Relaxed surfaces of SnPt4 (P4/m)

Miller indices refer to the conventional cell with roughly a = 9.0 Å, c = 4.0 Å. A slab's termination, or an adsorbate's site, needn't be the most stable one. Unless it was free, the lattice is the bulk crystal's, which may come from another functional.

A (120) slab (48 Pt and 12 Sn atoms), relaxed in r2SCAN with the first 20 atoms held:
60
Lattice="4.0144 0 0 0 20.0259 0 0 0 24.3475" pbc="T T F"
Pt 2.007 12.019 11.148
Pt 0 18.019 11.149
Pt 2.007 20.023 11.145
Pt 0 1.989 11.167
Pt 2.007 4.005 11.163
Pt 0 6.022 11.159
Pt 2.007 8.014 11.181
Pt 0 10.017 11.177
Pt 0 14.018 11.163
Pt 2.007 16.017 11.178
Sn 0 20.011 13.129
Pt 2.007 2.018 13.17
Sn 0 4.042 13.151
Pt 2.007 6.026 13.162
Pt 0 8.01 13.166
Pt 2.007 9.995 13.169
Sn 0 11.979 13.18
Pt 2.007 14.003 13.162
Sn 0 16.035 13.202
Pt 2.007 18.023 13.166
Pt 2.007 16.056 7.234
Pt 2.007 0.013 7.302
Pt 0 1.95 7.276
Pt 2.007 3.984 7.251
Pt 0 5.986 7.287
Pt 2.007 7.995 7.295
Pt 0 9.992 7.282
Pt 2.007 12.02 7.285
Pt 0 14.046 7.27
Pt 0 18.102 7.254
Sn 0 3.961 9.108
Sn 0 12.017 9.113
Sn 0 16.084 9.077
Pt 0 0.004 9.177
Pt 2.007 1.968 9.212
Pt 2.007 5.986 9.208
Sn 0 8.003 9.16
Pt 2.007 10.005 9.21
Pt 2.007 14.058 9.198
Pt 2.007 18.062 9.2
Pt 0 6.021 15.144
Pt 2.007 16.024 15.106
Pt 2.007 0.001 15.153
Pt 0 1.981 15.18
Pt 2.007 3.978 15.166
Pt 2.007 8.021 15.171
Pt 0 10.002 15.18
Pt 2.007 12.023 15.15
Pt 0 13.992 15.154
Pt 0 18.07 15.16
Pt 2.007 1.925 17.098
Pt 2.007 5.967 17.071
Pt 2.007 10.114 17.093
Pt 2.007 14.09 17.056
Pt 0 16.029 17.087
Pt 2.007 17.967 17.059
Sn 0 3.994 17.247
Sn 0 8.036 17.202
Sn 0 12.146 17.304
Sn 0 19.877 17.323
